Relaxed structures: GaAs0.0625Sb0.9375/InAs on In0.9625Ga0.0375P(001)

Each layer is strained to the substrate's lattice, and an alloy is one quasirandom cell.

A superlattice of the two layers (As26Ga24In24Sb22), relaxed in r2SCAN:
96
Lattice="8.2986 0 0 0 8.2986 0 0 0 37.7945" pbc="T T T"
Ga 0.007 4.149 0.764
Ga 4.143 4.149 0.764
Ga 0.086 0 0.858
Ga 4.063 0 0.858
As 2.075 0 2.334
Sb 2.075 4.149 2.341
Sb 6.224 4.149 2.336
Sb 6.224 0 2.352
Ga 2.075 1.979 3.819
Ga 2.075 6.32 3.819
Ga 6.224 2.077 3.91
Ga 6.224 6.221 3.91
Sb 0.021 2.058 5.447
Sb 4.128 2.058 5.447
Sb 0.021 6.241 5.447
Sb 4.128 6.241 5.447
Ga 0 0 7.041
Ga 4.15 0 7.041
Ga 0.016 4.149 7.016
Ga 4.133 4.149 7.016
Sb 2.075 0 8.612
Sb 6.224 0 8.612
Sb 2.075 4.149 8.61
Sb 6.224 4.149 8.608
Ga 2.075 2.075 10.183
Ga 6.224 2.062 10.203
Ga 2.075 6.223 10.183
Ga 6.224 6.237 10.203
Sb 0.015 2.054 11.774
Sb 4.135 2.054 11.774
Sb 0.015 6.244 11.774
Sb 4.135 6.244 11.774
Ga 0 4.149 13.313
Ga 4.15 4.149 13.313
Ga 0.09 0 13.402
Ga 4.059 0 13.402
As 2.075 0 14.878
Sb 6.224 0 14.892
Sb 2.075 4.149 14.879
Sb 6.224 4.149 14.888
Ga 2.075 1.977 16.365
Ga 2.075 6.322 16.365
Ga 6.224 2.073 16.465
Ga 6.224 6.226 16.465
Sb 0.027 2.053 17.982
Sb 4.122 2.053 17.982
Sb 0.027 6.245 17.982
Sb 4.122 6.245 17.982
In 4.15 0 19.821
In 8.298 0 19.821
In 0.027 4.149 19.783
In 4.122 4.149 19.783
As 6.224 4.149 21.345
As 2.075 0 21.399
As 6.224 0 21.396
As 2.075 4.149 21.395
In 2.075 2.075 22.98
In 6.224 2.087 22.963
In 2.075 6.224 22.98
In 6.224 6.212 22.963
As 4.154 2.078 24.555
As 8.294 2.078 24.555
As 4.154 6.22 24.555
As 8.294 6.22 24.555
In 4.151 0 26.138
In 8.296 0 26.138
In -0.001 4.149 26.143
In 4.15 4.149 26.143
As 2.075 0 27.724
As 6.224 0 27.724
As 2.075 4.149 27.724
As 6.224 4.149 27.724
In 2.075 2.077 29.311
In 6.224 2.075 29.307
In 2.075 6.222 29.311
In 6.224 6.223 29.307
As 4.153 2.079 30.893
As 8.295 2.079 30.893
As 4.153 6.219 30.893
As 8.295 6.219 30.893
In 4.15 0 32.469
In 8.298 0 32.469
In 4.162 4.149 32.487
In 8.286 4.149 32.487
As 2.075 0 34.045
As 6.224 0 34.052
As 2.075 4.149 34.052
As 6.224 4.149 34.102
In 2.075 2.073 35.626
In 2.075 6.226 35.626
In 6.224 2.048 35.666
In 6.224 6.251 35.666
As 0.021 2.051 37.246
As 4.128 2.051 37.246
As 0.021 6.247 37.246
As 4.128 6.247 37.246
